Relaxed surfaces of PtZnCu2 (P4/mmm)

Miller indices refer to the conventional cell with roughly a = 3.8 Å, c = 3.6 Å. A slab's termination, or an adsorbate's site, needn't be the most stable one. Unless it was free, the lattice is the bulk crystal's, which may come from another functional.

A (111) slab (14 Cu, 7 Pt and 7 Zn atoms), relaxed in r2SCAN+rVV10:
28
Lattice="5.199 0 0 2.5995 4.5737 0 0 0 27.0528" pbc="T T F"
Zn 2.599 3.106 7.028
Cu 1.281 0.766 7.126
Cu 3.918 0.766 7.126
Pt 5.199 3.066 7.196
Pt 2.599 1.629 9.239
Zn 5.199 1.597 9.257
Cu 3.889 3.91 9.257
Cu 6.509 3.91 9.257
Zn 2.599 0.144 11.378
Pt 5.199 0.142 11.395
Cu 3.9 2.429 11.384
Cu 6.498 2.429 11.384
Cu 1.3 0.951 13.526
Cu 3.899 0.951 13.526
Zn 2.599 3.238 13.526
Pt 5.199 3.238 13.526
Pt 2.599 1.759 15.658
Zn 5.199 1.757 15.675
Cu 3.9 4.046 15.669
Cu 6.498 4.046 15.669
Zn 2.599 0.304 17.796
Pt 5.199 0.273 17.814
Cu 3.889 2.565 17.796
Cu 6.509 2.565 17.796
Cu 1.318 1.136 19.927
Cu 3.881 1.136 19.927
Pt 5.199 3.409 19.857
Zn 2.599 3.369 20.024

A (001) slab (8 Cu, 4 Pt and 4 Zn atoms), relaxed in r2SCAN+rVV10 with the first 8 atoms held:
16
Lattice="3.6762 0 0 0 3.6762 0 0 0 27.3909" pbc="T T F"
Pt 0 0 10.873
Zn 1.838 1.838 10.873
Cu 1.838 0 12.755
Cu 0 1.838 12.755
Pt 0 0 14.636
Zn 1.838 1.838 14.636
Cu 1.838 0 16.518
Cu 0 1.838 16.518
Zn 1.838 1.838 6.988
Pt 0 0 7.209
Cu 1.838 0 8.992
Cu 0 1.838 8.992
Pt 0 0 18.417
Zn 1.838 1.838 18.383
Cu 1.838 0 20.223
Cu 0 1.838 20.223

A (212) slab (36 Cu, 18 Pt and 18 Zn atoms), relaxed in r2SCAN+rVV10:
72
Lattice="5.2608 0 0 0.1229 15.6171 0 0 0 25.3623" pbc="T T F"
Cu 5.246 1.006 7.188
Pt 2.638 1.032 7.285
Zn 1.379 3.179 7.675
Cu 3.986 3.134 7.788
Zn 4.123 10.908 7.818
Cu 1.394 10.906 7.883
Cu 2.714 5.221 8.373
Cu 0.143 12.992 8.351
Pt 2.796 13.003 8.432
Pt 0.081 5.228 8.454
Zn 4.085 7.418 8.834
Zn 1.469 15.144 8.838
Cu 1.427 7.396 8.945
Cu 4.14 15.169 8.884
Cu 0.161 9.512 9.521
Pt 2.81 9.528 9.523
Pt 0.136 1.758 9.611
Cu 2.746 1.766 9.653
Cu 1.473 3.937 10.233
Zn 4.083 3.926 10.244
Zn 1.516 11.731 10.245
Cu 4.155 11.733 10.246
Cu 0.184 6.146 10.836
Pt 2.822 6.133 10.824
Pt 0.237 13.937 10.812
Cu 2.867 13.952 10.829
Cu 1.463 0.468 11.445
Zn 4.102 0.478 11.432
Zn 1.531 8.305 11.413
Cu 4.157 8.298 11.416
Cu 0.182 2.644 12.075
Pt 2.809 2.636 12.087
Pt 0.234 10.449 12.062
Cu 2.869 10.455 12.054
Zn 1.53 4.83 12.681
Cu 4.161 4.83 12.681
Cu 1.592 12.639 12.681
Zn 4.222 12.639 12.681
Pt 0.252 7.025 13.275
Cu 2.879 7.016 13.287
Cu 0.314 14.823 13.309
Pt 2.949 14.829 13.3
Zn 1.53 1.355 13.949
Cu 4.164 1.363 13.947
Cu 1.598 9.193 13.918
Zn 4.219 9.182 13.93
Pt 0.239 3.528 14.539
Cu 2.876 3.514 14.526
Cu 0.316 11.326 14.533
Pt 2.946 11.341 14.55
Cu 1.588 5.724 15.13
Zn 4.238 5.735 15.119
Zn 1.668 13.546 15.117
Cu 4.289 13.545 15.116
Cu 0.315 7.895 15.71
Pt 0.251 0.133 15.839
Cu 2.9 0.148 15.841
Pt 2.925 7.903 15.752
Cu 1.633 2.265 16.417
Zn 4.236 2.243 16.528
Zn 1.715 10.133 16.524
Cu 4.304 10.108 16.479
Pt 2.98 4.433 16.908
Pt 0.388 12.274 16.93
Cu 0.346 4.439 16.989
Cu 3.04 12.286 17.011
Cu 1.789 14.372 17.479
Zn 4.321 14.37 17.545
Cu 4.335 6.527 17.574
Zn 1.681 6.481 17.687
Pt 0.423 8.628 18.078
Cu 3.076 8.654 18.174
